Relaxed structures: P3221 SiO2(10-10) on P-31m SrSb2O6(10-11)

3 cells of SiO2(10-10) on 2 of SrSb2O6(10-11), with [0001] along [1-210]; the film is strained by −1.8% and −3.7% in the plane and +1.4% along its normal. The learned potential PET-MAD placed the film on the substrate, for up to three pairs of terminations. DFT then relaxed up to 6 Å on each side of the interface, with the rest of the substrate held and the rest of the film rigid, and the same atoms of each slab alone.

The interface (162 O, 24 Sb, 45 Si and 12 Sr atoms), relaxed in r2SCAN+rVV10:
243
Lattice="5.2861 0 0 0 14.0786 0 0 0 56" pbc="T T F"
O 3.729 3.114 6.922
O 1.086 10.154 6.922
O 4.782 0.345 6.96
O 2.139 7.385 6.96
Sb 5.244 2.027 7.615
Sb 2.601 9.067 7.615
O 0.985 3.767 7.651
O 3.628 10.806 7.651
Sr 0.146 6.207 7.978
Sr 2.789 13.246 7.978
O 1.722 1.429 8.347
O 4.365 8.469 8.347
Sb 2.661 3.19 8.573
Sb 0.018 10.229 8.573
O 3.3 5.043 9.014
O 0.657 12.082 9.014
O 4.269 2.214 9.306
O 1.625 9.253 9.306
O 0.986 6.155 10.331
O 3.629 13.195 10.331
O 1.959 3.378 10.442
O 4.602 10.417 10.442
Sb 2.644 5.191 10.9
Sb 0.001 12.23 10.9
O 3.63 6.897 11.215
O 0.987 13.937 11.215
Sr 0.02 2.183 11.545
Sr 2.663 9.222 11.545
O 4.29 4.482 11.787
O 1.647 11.521 11.787
Sb 0 6.186 12.074
Sb 2.643 13.225 12.074
O 3.294 0.98 12.513
O 0.651 8.02 12.513
O 1.647 5.215 12.643
O 4.29 12.254 12.643
O 0.996 2.102 13.824
O 3.639 9.142 13.824
O 4.636 6.337 13.953
O 1.992 13.377 13.953
Sb 2.643 1.131 14.392
Sb 0 8.171 14.392
O 3.639 2.835 14.68
O 0.996 9.874 14.68
Sr 2.643 5.147 14.972
Sr 0 12.187 14.972
O 4.29 0.42 15.264
O 1.647 7.459 15.264
Sb 0 2.124 15.552
Sb 2.643 9.163 15.552
O 0.651 3.957 15.991
O 3.294 10.997 15.991
O 1.647 1.153 16.12
O 4.29 8.192 16.12
O 3.639 5.08 17.302
O 0.996 12.119 17.302
O 4.636 2.275 17.431
O 1.992 9.314 17.431
Sb 0 4.108 17.87
Sb 2.643 11.148 17.87
O 0.996 5.812 18.157
O 3.639 12.852 18.157
Sr 2.643 1.085 18.45
Sr 0 8.124 18.45
O 1.647 3.397 18.742
O 4.29 10.437 18.742
Sb 2.643 5.101 19.029
Sb 0 12.14 19.029
O 3.294 6.934 19.468
O 0.651 13.974 19.468
O 4.29 4.13 19.598
O 1.647 11.169 19.598
O 3.639 1.017 20.779
O 0.996 8.057 20.779
O 1.992 5.252 20.909
O 4.636 12.291 20.909
Sb 0 0.046 21.348
Sb 2.643 7.086 21.348
O 0.986 1.737 21.605
O 3.634 8.807 21.66
Sr 0.017 4.078 21.984
Sr 2.641 11.119 21.952
O 4.309 6.394 22.167
O 1.643 13.406 22.237
Sb 2.647 1.052 22.48
Sb 5.283 8.073 22.501
O 3.257 2.909 22.763
O 0.576 9.922 23.045
O 4.286 0.054 23.072
O 1.669 7.179 23.09
O 1.27 4.43 24.205
O 2.023 1.322 24.312
O 4.596 8.129 24.411
O 3.99 4.809 24.568
O 3.551 10.856 24.558
Sb 2.771 3.172 24.673
Sb 5.232 9.915 24.916
O 4.455 2.427 25.384
Sr 2.696 6.738 25.391
O 0.848 11.646 25.356
Sr 0.185 0.127 25.462
Sb 0.113 4.13 25.841
O 1.522 9.214 25.827
Sb 2.488 10.961 26.223
O 1.722 3.15 26.321
O 3.277 12.724 26.633
O 3.961 9.644 26.844
O 0.957 5.715 26.902
O 3.853 4.619 27.036
O 1.49 0.678 27.41
O 4.463 7.281 27.839
O 1.885 10.968 28.017
O 5.102 2.767 28.123
Si 3.673 13.093 28.211
Si 0.324 6.197 28.346
Si 4.145 8.795 28.291
O 4.434 0.397 28.359
Si 0.514 1.309 28.454
Si 4.058 3.927 28.496
O 4.711 11.866 28.489
O 0.145 9.381 29.019
Si 0.601 10.918 28.982
O 2.708 3.568 29.268
O 4.922 5.066 29.275
O 1.409 6.838 29.348
O 2.976 8.796 29.392
O 2.585 13.114 29.394
O 1.076 1.6 29.981
Si 2.312 7.686 30.39
Si 2.162 2.676 30.51
O 1.052 11.282 30.467
Si 2.284 12.291 30.722
O 3.443 1.911 31.121
O 3.402 6.711 31.103
O 3.53 11.377 31.147
O 1.598 3.698 31.643
O 1.557 8.448 31.601
O 1.775 13.285 31.864
O 4.516 4.598 32.317
O 4.527 13.953 32.296
O 4.488 9.251 32.353
Si 3.999 1.379 32.526
Si 3.979 6.104 32.497
Si 4.013 10.767 32.546
Si 0.505 3.735 32.839
Si 0.505 8.428 32.839
Si 0.505 13.121 32.839
O 5.262 2.234 33.05
O 5.262 6.926 33.05
O 5.262 11.619 33.05
O 2.833 1.451 33.64
O 2.833 6.144 33.64
O 2.833 10.836 33.64
O 1.068 4.282 34.243
O 1.068 8.975 34.243
O 1.068 13.668 34.243
Si 2.249 0.525 34.821
Si 2.249 5.218 34.821
Si 2.249 9.911 34.821
O 3.429 4.283 35.4
O 3.429 8.975 35.4
O 3.429 13.668 35.4
O 1.667 1.451 36.002
O 1.667 6.144 36.002
O 1.667 10.837 36.002
O 4.521 2.233 36.593
O 4.521 6.926 36.593
O 4.521 11.618 36.593
Si 3.993 3.735 36.803
Si 3.993 8.428 36.803
Si 3.993 13.121 36.803
Si 0.505 1.388 37.121
Si 0.505 6.081 37.121
Si 0.505 10.774 37.121
O 5.262 4.58 37.332
O 5.262 9.273 37.332
O 5.262 13.966 37.332
O 2.833 3.797 37.922
O 2.833 8.49 37.922
O 2.833 13.183 37.922
O 1.068 1.935 38.524
O 1.068 6.628 38.524
O 1.068 11.321 38.524
Si 2.249 2.872 39.102
Si 2.249 7.565 39.102
Si 2.249 12.257 39.102
O 3.429 1.936 39.682
O 3.429 6.629 39.682
O 3.429 11.322 39.682
O 1.667 3.797 40.284
O 1.667 8.49 40.284
O 1.667 13.183 40.284
O 4.521 4.579 40.875
O 4.521 9.272 40.875
O 4.521 13.965 40.875
Si 3.993 1.388 41.084
Si 3.993 6.081 41.084
Si 3.993 10.774 41.084
Si 0.505 3.735 41.403
Si 0.505 8.428 41.403
Si 0.505 13.121 41.403
O 5.262 2.234 41.614
O 5.262 6.926 41.614
O 5.262 11.619 41.614
O 2.833 1.451 42.204
O 2.833 6.144 42.204
O 2.833 10.836 42.204
O 1.063 4.281 42.809
O 1.063 8.974 42.809
O 1.063 13.667 42.809
Si 2.234 0.536 43.382
Si 2.234 5.229 43.382
Si 2.234 9.922 43.382
O 3.416 4.303 43.983
O 3.416 8.996 43.983
O 3.416 13.689 43.983
O 1.627 1.469 44.551
O 1.627 6.162 44.551
O 1.627 10.855 44.551
O 4.468 2.228 45.215
O 4.468 6.92 45.215
O 4.468 11.613 45.215
Si 3.966 3.747 45.385
Si 3.966 8.44 45.385
Si 3.966 13.133 45.385
Si 0.484 1.392 45.684
Si 0.484 6.085 45.684
Si 0.484 10.778 45.684
O 5.247 4.58 45.913
O 5.247 9.273 45.913
O 5.247 13.966 45.913
O 2.778 3.807 46.488
O 2.778 8.5 46.488
O 2.778 13.192 46.488
O 1.07 1.94 47.086
O 1.07 6.632 47.086
O 1.07 11.325 47.086
Si 2.246 2.857 47.684
Si 2.246 7.549 47.684
Si 2.246 12.242 47.684
O 2.823 2.787 49.071
O 2.823 7.48 49.071
O 2.823 12.173 49.071

The strained slab of P3221 SiO2(10-10) alone (90 O and 45 Si atoms), relaxed in r2SCAN+rVV10:
135
Lattice="5.2861 0 0 0 14.0786 0 0 0 35.84" pbc="T T F"
O 1.36 6.366 7.004
O 0.31 12.193 7.384
O 2.279 3.093 7.53
O 4.472 8.031 7.537
O 4.846 2.935 7.673
O 2.552 10.338 7.829
O 4.222 5.468 7.893
Si 0.145 6.652 7.889
O 0.728 0.658 8.116
Si 3.641 3.984 8.075
Si 0.961 2.36 8.181
Si 1.117 10.985 8.211
Si 3.803 9.218 8.358
Si 0.125 13.328 8.558
O 5.158 10.13 8.776
O 1.455 12.311 9.382
O 3.992 13.289 9.438
O 0.798 6.975 9.529
O 3.007 8.645 9.602
O 3.347 3.968 9.671
O 1.131 2.469 9.79
Si 2.079 7.546 10.342
Si 2.752 12.683 10.447
Si 2.419 3.055 10.569
O 3.349 1.81 11.043
O 3.174 6.523 11.024
O 3.41 11.348 11.03
O 1.598 8.496 11.594
O 1.769 13.312 11.617
O 1.802 3.849 11.807
O 4.543 4.594 12.191
O 4.489 9.266 12.242
O 4.518 13.948 12.195
Si 3.992 1.39 12.441
Si 3.951 6.099 12.374
Si 3.983 10.755 12.433
Si 0.503 3.738 12.742
Si 0.503 8.431 12.742
Si 0.503 13.124 12.742
O 5.26 2.237 12.953
O 5.26 6.93 12.953
O 5.26 11.623 12.953
O 2.831 1.454 13.543
O 2.831 6.147 13.543
O 2.831 10.84 13.543
O 1.066 4.285 14.145
O 1.066 8.978 14.145
O 1.066 13.671 14.145
Si 2.247 0.528 14.723
Si 2.247 5.221 14.723
Si 2.247 9.914 14.723
O 3.427 4.286 15.303
O 3.427 8.979 15.303
O 3.427 13.671 15.303
O 1.665 1.454 15.905
O 1.665 6.147 15.905
O 1.665 10.84 15.905
O 4.519 2.236 16.495
O 4.519 6.929 16.495
O 4.519 11.622 16.495
Si 3.991 3.738 16.705
Si 3.991 8.431 16.705
Si 3.991 13.124 16.705
Si 0.503 1.392 17.024
Si 0.503 6.085 17.024
Si 0.503 10.777 17.024
O 5.26 4.583 17.235
O 5.26 9.276 17.235
O 5.26 13.969 17.235
O 2.831 3.8 17.825
O 2.831 8.493 17.825
O 2.831 13.186 17.825
O 1.066 1.939 18.427
O 1.066 6.631 18.427
O 1.066 11.324 18.427
Si 2.247 2.875 19.005
Si 2.247 7.568 19.005
Si 2.247 12.261 19.005
O 3.427 1.939 19.585
O 3.427 6.632 19.585
O 3.427 11.325 19.585
O 1.665 3.801 20.187
O 1.665 8.493 20.187
O 1.665 13.186 20.187
O 4.519 4.582 20.777
O 4.519 9.275 20.777
O 4.519 13.968 20.777
Si 3.991 1.392 20.987
Si 3.991 6.085 20.987
Si 3.991 10.777 20.987
Si 0.503 3.738 21.306
Si 0.503 8.431 21.306
Si 0.503 13.124 21.306
O 5.26 2.237 21.517
O 5.26 6.93 21.517
O 5.26 11.623 21.517
O 2.831 1.454 22.106
O 2.831 6.147 22.106
O 2.831 10.84 22.106
O 1.061 4.285 22.711
O 1.061 8.978 22.711
O 1.061 13.67 22.711
Si 2.232 0.539 23.285
Si 2.232 5.232 23.285
Si 2.232 9.925 23.285
O 3.414 4.306 23.886
O 3.414 8.999 23.886
O 3.414 13.692 23.886
O 1.625 1.472 24.453
O 1.625 6.165 24.453
O 1.625 10.858 24.453
O 4.466 2.231 25.117
O 4.466 6.924 25.117
O 4.466 11.617 25.117
Si 3.964 3.75 25.287
Si 3.964 8.443 25.287
Si 3.964 13.136 25.287
Si 0.482 1.395 25.587
Si 0.482 6.088 25.587
Si 0.482 10.781 25.587
O 5.245 4.583 25.816
O 5.245 9.276 25.816
O 5.245 13.969 25.816
O 2.776 3.81 26.39
O 2.776 8.503 26.39
O 2.776 13.196 26.39
O 1.068 1.943 26.989
O 1.068 6.636 26.989
O 1.068 11.329 26.989
Si 2.244 2.86 27.587
Si 2.244 7.553 27.587
Si 2.244 12.245 27.587
O 2.82 2.79 28.973
O 2.82 7.483 28.973
O 2.82 12.176 28.973

The interface (162 O, 24 Sb, 45 Si and 12 Sr atoms), relaxed in r2SCAN+rVV10:
243
Lattice="5.2861 0 0 0 14.0786 0 0 0 56" pbc="T T F"
O 4.782 0.345 7.508
O 3.729 3.114 7.47
O 2.139 7.385 7.508
O 1.086 10.154 7.47
Sb 5.244 2.027 8.163
O 0.985 3.767 8.199
Sb 2.601 9.067 8.163
O 3.628 10.806 8.199
Sr 0.146 6.207 8.526
Sr 2.789 13.246 8.526
O 1.722 1.429 8.895
O 4.365 8.469 8.895
Sb 2.661 3.19 9.121
Sb 0.018 10.229 9.121
O 3.3 5.043 9.562
O 0.657 12.082 9.562
O 4.269 2.214 9.854
O 1.625 9.253 9.854
O 0.986 6.155 10.879
O 3.629 13.195 10.879
O 1.959 3.378 10.99
O 4.602 10.417 10.99
Sb 2.644 5.191 11.448
Sb 0.001 12.23 11.448
O 3.63 6.897 11.764
O 0.987 13.937 11.764
Sr 0.02 2.183 12.093
Sr 2.663 9.222 12.093
O 4.29 4.482 12.335
O 1.647 11.521 12.335
Sb 0 6.186 12.622
Sb 2.643 13.225 12.622
O 3.294 0.98 13.061
O 0.651 8.02 13.061
O 1.647 5.215 13.191
O 4.29 12.254 13.191
O 0.996 2.102 14.372
O 3.639 9.142 14.372
O 4.636 6.337 14.501
O 1.992 13.377 14.501
Sb 2.643 1.131 14.941
Sb 0 8.171 14.941
O 3.639 2.835 15.228
O 0.996 9.874 15.228
Sr 2.643 5.147 15.52
Sr 0 12.187 15.52
O 4.29 0.42 15.812
O 1.647 7.459 15.812
Sb 0 2.124 16.1
Sb 2.643 9.163 16.1
O 0.651 3.957 16.539
O 3.294 10.997 16.539
O 1.647 1.153 16.668
O 4.29 8.192 16.668
O 3.639 5.08 17.85
O 0.996 12.119 17.85
O 4.636 2.275 17.979
O 1.992 9.314 17.979
Sb 0 4.108 18.418
Sb 2.643 11.148 18.418
O 0.996 5.812 18.706
O 3.639 12.852 18.706
Sr 2.643 1.085 18.998
Sr 0 8.124 18.998
O 1.647 3.397 19.29
O 4.29 10.437 19.29
Sb 2.643 5.101 19.577
Sb 0 12.14 19.577
O 3.294 6.934 20.016
O 0.651 13.974 20.016
O 4.29 4.13 20.146
O 1.647 11.169 20.146
O 3.639 1.017 21.327
O 0.996 8.057 21.327
O 1.992 5.252 21.457
O 4.636 12.291 21.457
Sb 0 0.046 21.896
Sb 2.643 7.086 21.896
O 3.641 8.802 22.121
O 1.004 1.726 22.216
Sr 0.001 4.071 22.441
Sr 2.605 11.076 22.475
O 4.32 6.386 22.686
O 1.643 13.398 22.808
Sb 5.273 8.084 23.024
Sb 2.661 1.012 23.065
O 3.34 2.831 23.366
O 0.465 10 23.547
O 4.306 0.041 23.637
O 1.66 7.208 23.64
O 1.093 3.946 24.684
O 4.405 8.232 24.804
O 2.149 1.263 25.003
O 3.248 10.956 25.032
O 3.699 4.887 25.137
Sb 2.779 3.144 25.228
Sb 4.955 10.004 25.36
O 0.518 11.68 25.981
Sr 0.1 0.216 26.053
O 4.475 2.64 26.135
Sr 2.788 7.01 26.171
Sb 0 4.464 26.273
O 1.245 9.252 26.323
O 0.649 6.178 26.445
Sb 2.178 10.91 26.735
O 1.912 3.375 27.107
O 3.793 9.587 27.07
O 2.72 12.665 27.218
O 4.063 4.841 27.798
O 4.242 0.526 28.005
Si 2.81 4.005 28.38
Si 3.135 13.645 28.528
Si 3.924 9.689 28.74
O 2.39 10.374 28.829
O 1.723 0.295 28.938
O 0.034 10.416 28.904
O 1.764 5.071 28.976
O 3.375 3.035 29.538
O 3.841 8.271 29.487
O 3.618 12.653 29.72
O 0.65 2.476 30.036
O 0.761 7.11 30.191
Si 1.207 10.504 30.236
Si 1.174 0.965 30.307
Si 1.139 5.564 30.37
O 0.845 12.059 30.512
Si 4.609 3.226 30.592
O 5.067 4.772 30.735
Si 4.867 8.042 30.769
Si 4.746 12.799 30.873
O 5.174 0.264 30.993
O 0.271 9.443 31.135
O 2.549 10.349 31.268
O 2.372 0.896 31.39
O 2.267 5.421 31.514
O 4.127 2.732 32.044
O 4.064 7.368 31.976
O 4.143 12.226 32.243
Si 2.948 1.774 32.608
Si 2.906 6.425 32.605
Si 2.959 11.175 32.6
O 1.755 2.698 33.183
O 1.738 7.379 33.176
O 1.725 12.031 33.195
O 3.514 0.829 33.784
O 3.514 5.522 33.784
O 3.514 10.215 33.784
O 0.66 0.047 34.375
O 0.66 4.74 34.375
O 0.66 9.433 34.375
Si 1.188 3.238 34.584
Si 1.188 7.931 34.584
Si 1.188 12.624 34.584
Si 4.676 0.892 34.903
Si 4.676 5.584 34.903
Si 4.676 10.277 34.903
O 5.205 2.393 35.114
O 5.205 7.086 35.114
O 5.205 11.779 35.114
O 2.348 3.176 35.704
O 2.348 7.869 35.704
O 2.348 12.562 35.704
O 4.113 0.345 36.306
O 4.113 5.037 36.306
O 4.113 9.73 36.306
Si 2.932 4.101 36.884
Si 2.932 8.794 36.884
Si 2.932 13.487 36.884
O 1.752 0.344 37.464
O 1.752 5.037 37.464
O 1.752 9.73 37.464
O 3.514 3.175 38.066
O 3.514 7.868 38.066
O 3.514 12.561 38.066
O 0.66 2.394 38.657
O 0.66 7.087 38.657
O 0.66 11.78 38.657
Si 1.188 0.892 38.866
Si 1.188 5.584 38.866
Si 1.188 10.277 38.866
Si 4.676 3.238 39.185
Si 4.676 7.931 39.185
Si 4.676 12.624 39.185
O 5.205 0.046 39.396
O 5.205 4.739 39.396
O 5.205 9.432 39.396
O 2.348 0.829 39.986
O 2.348 5.522 39.986
O 2.348 10.215 39.986
O 4.113 2.691 40.588
O 4.113 7.384 40.588
O 4.113 12.077 40.588
Si 2.932 1.755 41.166
Si 2.932 6.448 41.166
Si 2.932 11.14 41.166
O 1.752 2.69 41.746
O 1.752 7.383 41.746
O 1.752 12.076 41.746
O 3.514 0.829 42.348
O 3.514 5.522 42.348
O 3.514 10.215 42.348
O 0.66 0.047 42.938
O 0.66 4.74 42.938
O 0.66 9.433 42.938
Si 1.188 3.238 43.148
Si 1.188 7.931 43.148
Si 1.188 12.624 43.148
Si 4.668 0.897 43.466
Si 4.668 5.59 43.466
Si 4.668 10.283 43.466
O 5.207 2.397 43.692
O 5.207 7.09 43.692
O 5.207 11.783 43.692
O 2.39 3.132 44.233
O 2.39 7.825 44.233
O 2.39 12.518 44.233
O 4.034 0.393 44.854
O 4.034 5.086 44.854
O 4.034 9.779 44.854
Si 2.953 4.048 45.438
Si 2.953 8.741 45.438
Si 2.953 13.434 45.438
O 1.674 4.66 46.174
O 1.674 9.353 46.174
O 1.674 14.045 46.174
O 3.75 3.162 46.544
O 3.75 7.855 46.544
O 3.75 12.548 46.544
O 0.058 1.336 47.481
O 0.058 6.029 47.481
O 0.058 10.722 47.481
Si 4.836 2.789 47.602
Si 4.836 7.482 47.602
Si 4.836 12.175 47.602
Si 1.397 0.407 47.755
Si 1.397 5.1 47.755
Si 1.397 9.793 47.755
O 0.502 3.781 48.362
O 0.502 8.473 48.362
O 0.502 13.166 48.362
O 2.615 0.98 48.502
O 2.615 5.673 48.502
O 2.615 10.366 48.502

The strained slab of P3221 SiO2(10-10) alone (90 O and 45 Si atoms), relaxed in r2SCAN+rVV10:
135
Lattice="5.2861 0 0 0 14.0786 0 0 0 34.56" pbc="T T F"
O 3.046 3.691 6.511
O 2.038 12.3 6.937
Si 2.746 4.069 7.934
Si 2.29 13.19 8.121
O 1.522 0.483 8.487
O 1.688 5.159 8.467
O 1.537 9.879 8.459
O 4.14 10.441 8.469
O 3.49 3.462 9.231
Si 0.277 10.506 9.228
Si 2.916 9.727 9.264
O 3.422 13.039 9.251
O 3.403 8.191 9.494
O 0.663 2.614 9.691
O 0.617 7.234 9.688
O 0.538 12.059 9.66
Si 1.171 1.11 9.926
Si 1.224 5.763 9.891
Si 4.7 3.455 10.295
Si 4.611 12.951 10.326
Si 4.751 8.085 10.416
O 0 4.926 10.54
O 5.247 0.308 10.638
O 0.039 9.594 10.583
O 2.643 10.383 10.755
O 2.457 1.026 10.893
O 2.487 5.723 10.894
O 4.181 2.845 11.692
O 4.121 12.284 11.704
O 4.285 7.477 11.827
Si 2.983 11.195 12.113
Si 2.995 1.851 12.164
Si 3.008 6.544 12.177
O 1.757 2.725 12.71
O 1.776 7.435 12.706
O 1.726 12.033 12.704
O 3.513 0.842 13.311
O 3.513 5.535 13.311
O 3.513 10.228 13.311
O 0.659 0.06 13.902
O 0.659 4.753 13.902
O 0.659 9.446 13.902
Si 1.187 3.251 14.112
Si 1.187 7.944 14.112
Si 1.187 12.637 14.112
Si 4.675 0.905 14.43
Si 4.675 5.598 14.43
Si 4.675 10.29 14.43
O 5.204 2.406 14.641
O 5.204 7.099 14.641
O 5.204 11.792 14.641
O 2.347 3.189 15.231
O 2.347 7.882 15.231
O 2.347 12.575 15.231
O 4.112 0.358 15.833
O 4.112 5.051 15.833
O 4.112 9.743 15.833
Si 2.931 4.114 16.412
Si 2.931 8.807 16.412
Si 2.931 13.5 16.412
O 1.75 0.357 16.991
O 1.75 5.05 16.991
O 1.75 9.743 16.991
O 3.513 3.189 17.593
O 3.513 7.881 17.593
O 3.513 12.574 17.593
O 0.659 2.407 18.184
O 0.659 7.1 18.184
O 0.659 11.793 18.184
Si 1.187 0.905 18.393
Si 1.187 5.598 18.393
Si 1.187 10.29 18.393
Si 4.675 3.251 18.712
Si 4.675 7.944 18.712
Si 4.675 12.637 18.712
O 5.204 0.059 18.923
O 5.204 4.752 18.923
O 5.204 9.445 18.923
O 2.347 0.842 19.513
O 2.347 5.535 19.513
O 2.347 10.228 19.513
O 4.112 2.704 20.115
O 4.112 7.397 20.115
O 4.112 12.09 20.115
Si 2.931 1.768 20.693
Si 2.931 6.461 20.693
Si 2.931 11.154 20.693
O 1.75 2.703 21.273
O 1.75 7.396 21.273
O 1.75 12.089 21.273
O 3.513 0.842 21.875
O 3.513 5.535 21.875
O 3.513 10.228 21.875
O 0.659 0.06 22.465
O 0.659 4.753 22.465
O 0.659 9.446 22.465
Si 1.187 3.251 22.675
Si 1.187 7.944 22.675
Si 1.187 12.637 22.675
Si 4.667 0.911 22.993
Si 4.667 5.603 22.993
Si 4.667 10.296 22.993
O 5.206 2.41 23.219
O 5.206 7.103 23.219
O 5.206 11.796 23.219
O 2.389 3.145 23.76
O 2.389 7.838 23.76
O 2.389 12.531 23.76
O 4.033 0.406 24.381
O 4.033 5.099 24.381
O 4.033 9.792 24.381
Si 2.952 4.062 24.965
Si 2.952 8.754 24.965
Si 2.952 13.447 24.965
O 1.673 4.673 25.701
O 1.673 9.366 25.701
O 1.673 14.059 25.701
O 3.749 3.175 26.071
O 3.749 7.868 26.071
O 3.749 12.561 26.071
O 0.056 1.349 27.008
O 0.056 6.042 27.008
O 0.056 10.735 27.008
Si 4.835 2.802 27.129
Si 4.835 7.495 27.129
Si 4.835 12.188 27.129
Si 1.396 0.42 27.282
Si 1.396 5.113 27.282
Si 1.396 9.806 27.282
O 0.501 3.794 27.889
O 0.501 8.487 27.889
O 0.501 13.179 27.889
O 2.614 0.993 28.029
O 2.614 5.686 28.029
O 2.614 10.379 28.029
